Relaxed structures: Pmn21 Cu2ZnSiS4(010) on P42/nmc ZrO2(101)

1 cell of Cu2ZnSiS4(010) on 2 of ZrO2(101), with [001] along [10-1]; the film is strained by +3.7% and −1.2% in the plane and −0.7% along its normal. The learned potential PET-MAD placed the film on the substrate, for up to three pairs of terminations. DFT then relaxed up to 6 Å on each side of the interface, with the rest of the substrate held and the rest of the film rigid, and the same atoms of each slab alone.

The interface (12 Cu, 56 O, 24 S, 6 Si, 6 Zn and 28 Zr atoms), relaxed in r2SCAN+rVV10:
132
Lattice="0 6.3232 0 -7.1917 0 0 0 0 51.2" pbc="T T F"
O -5.413 5.756 6.504
O -1.818 5.756 6.504
O -7.19 2.259 6.72
O -3.594 2.259 6.72
Zr -5.399 1.315 7.334
Zr -1.803 1.315 7.334
Zr -7.173 4.576 7.45
Zr -3.577 4.576 7.45
O -5.387 3.701 8.022
O -1.791 3.701 8.022
O -3.604 0.112 8.281
O -0.009 0.112 8.281
O -5.399 1.537 9.418
O -1.803 1.537 9.418
O -7.187 4.298 9.686
O -3.591 4.298 9.686
Zr -7.19 0.289 10.333
Zr -3.594 0.289 10.333
Zr -5.392 3.415 10.278
Zr -1.796 3.415 10.278
O -5.393 5.743 10.905
O -1.797 5.743 10.905
O -3.597 2.171 11.184
O -0.001 2.171 11.184
O -5.394 3.611 12.368
O -1.798 3.611 12.368
O -3.596 0.022 12.663
O 0 0.022 12.663
Zr -3.596 2.328 13.255
Zr 0 2.328 13.255
Zr -5.394 5.489 13.255
Zr -1.798 5.489 13.255
O -5.394 1.471 13.847
O -1.798 1.471 13.847
O -3.596 4.206 14.142
O 0 4.206 14.142
O -5.394 5.655 15.326
O -1.798 5.655 15.326
O -3.596 2.067 15.62
O 0 2.067 15.62
Zr -5.394 1.211 16.213
Zr -1.798 1.211 16.213
Zr -3.596 4.372 16.213
Zr 0 4.372 16.213
O -5.394 3.516 16.805
O -1.798 3.516 16.805
O -3.596 6.251 17.099
O 0 6.251 17.099
O -5.394 1.377 18.284
O -1.798 1.377 18.284
O -3.596 4.112 18.578
O 0 4.112 18.578
Zr -3.596 0.094 19.17
Zr 0 0.094 19.17
Zr -5.394 3.256 19.17
Zr -1.798 3.256 19.17
O -5.394 5.561 19.762
O -1.798 5.561 19.762
O -3.596 1.973 20.057
O 0 1.973 20.057
O -5.388 3.408 21.235
O -1.802 3.408 21.235
O -3.596 6.179 21.522
O 0 6.18 21.524
Zr -3.597 2.147 22.148
Zr -5.395 5.294 22.081
Zr -1.798 5.294 22.081
Zr -0.001 2.141 22.154
O -5.391 1.299 22.771
O -1.803 1.299 22.77
O -3.594 4.044 22.979
O 0 4.035 22.968
O -5.409 5.462 24.126
O -1.779 5.463 24.127
O -0.002 1.936 24.526
O -3.596 1.954 24.536
Zr -3.596 4.239 25.045
Zr 0 4.261 25.041
Zr -5.395 0.943 25.075
Zr -1.806 0.944 25.075
O -5.402 3.484 25.802
O -1.79 3.485 25.803
O -3.594 6.095 25.838
O -7.187 6.099 25.894
S -5.328 1.263 27.847
S -1.86 1.262 27.847
Cu -5.397 3.53 27.866
Cu -1.793 3.529 27.867
S -3.595 4.599 28.715
Si -3.594 0.432 28.78
Zn -7.189 0.383 28.927
S -7.191 4.37 28.923
S -3.594 1.163 30.794
Zn -3.596 3.535 30.8
Si -7.191 3.58 30.932
S -7.189 1.425 31.022
Cu -5.386 0.317 31.941
Cu -1.801 0.315 31.935
S -5.473 4.354 31.973
S -1.718 4.353 31.972
S -5.301 1.198 34.07
S -1.876 1.195 34.066
Cu -5.416 3.497 34.117
Cu -1.789 3.493 34.113
S -3.597 4.585 35.047
Si -3.588 0.421 35.115
Zn 0 0.413 35.245
S -0.007 4.353 35.277
S -3.605 1.192 37.11
Zn -3.596 3.575 37.148
S -0.002 1.426 37.343
Si -7.185 3.587 37.274
Cu -5.387 0.334 38.277
Cu -1.823 0.333 38.268
S -5.473 4.36 38.322
S -1.706 4.359 38.32
S -5.322 1.196 40.408
S -1.869 1.197 40.405
Cu -5.407 3.485 40.457
Cu -1.773 3.488 40.455
Si -3.594 0.417 41.427
S -3.593 4.583 41.362
Zn 0 0.39 41.617
S -7.188 4.333 41.616
S -3.598 1.212 43.418
Zn -3.593 3.635 43.504
Si -7.189 3.618 43.654
S -0.003 1.435 43.75
Cu -5.43 0.094 44.054
Cu -1.769 0.095 44.058
S -5.477 4.318 44.714
S -1.711 4.319 44.711

The strained slab of Pmn21 Cu2ZnSiS4(010) alone (12 Cu, 24 S, 6 Si and 6 Zn atoms), relaxed in r2SCAN+rVV10:
48
Lattice="0 6.3232 0 -7.1917 0 0 0 0 30.24" pbc="T T F"
S -5.312 1.165 6.602
S -1.875 1.165 6.602
Cu -5.361 3.28 7.225
Cu -1.829 3.28 7.226
S -3.595 4.6 7.567
Si -3.594 0.471 7.664
Zn -7.189 0.471 7.809
S -7.19 4.38 7.881
S -3.593 1.165 9.701
Zn -3.595 3.543 9.693
S -7.188 1.428 9.944
Si -7.189 3.587 9.882
Cu -5.379 0.325 10.861
Cu -1.805 0.323 10.856
S -5.46 4.359 10.905
S -1.728 4.358 10.903
S -5.3 1.202 12.996
S -1.875 1.199 12.991
Cu -5.415 3.501 13.043
Cu -1.788 3.497 13.038
Si -3.587 0.426 14.041
S -3.596 4.589 13.973
Zn -7.191 0.418 14.171
S -0.006 4.357 14.203
S -3.604 1.197 16.036
Zn -3.595 3.579 16.074
Si -7.184 3.591 16.199
S -0.001 1.431 16.269
Cu -5.386 0.339 17.203
Cu -1.822 0.338 17.194
S -5.472 4.364 17.248
S -1.705 4.364 17.245
S -5.321 1.2 19.334
S -1.869 1.201 19.331
Cu -5.406 3.49 19.382
Cu -1.772 3.493 19.381
S -3.592 4.588 20.288
Si -3.593 0.421 20.353
Zn -7.191 0.395 20.542
S -7.187 4.337 20.542
S -3.597 1.216 22.344
Zn -3.592 3.64 22.43
Si -7.189 3.622 22.579
S -0.002 1.44 22.676
Cu -5.429 0.099 22.98
Cu -1.768 0.1 22.984
S -5.476 4.322 23.64
S -1.71 4.324 23.637
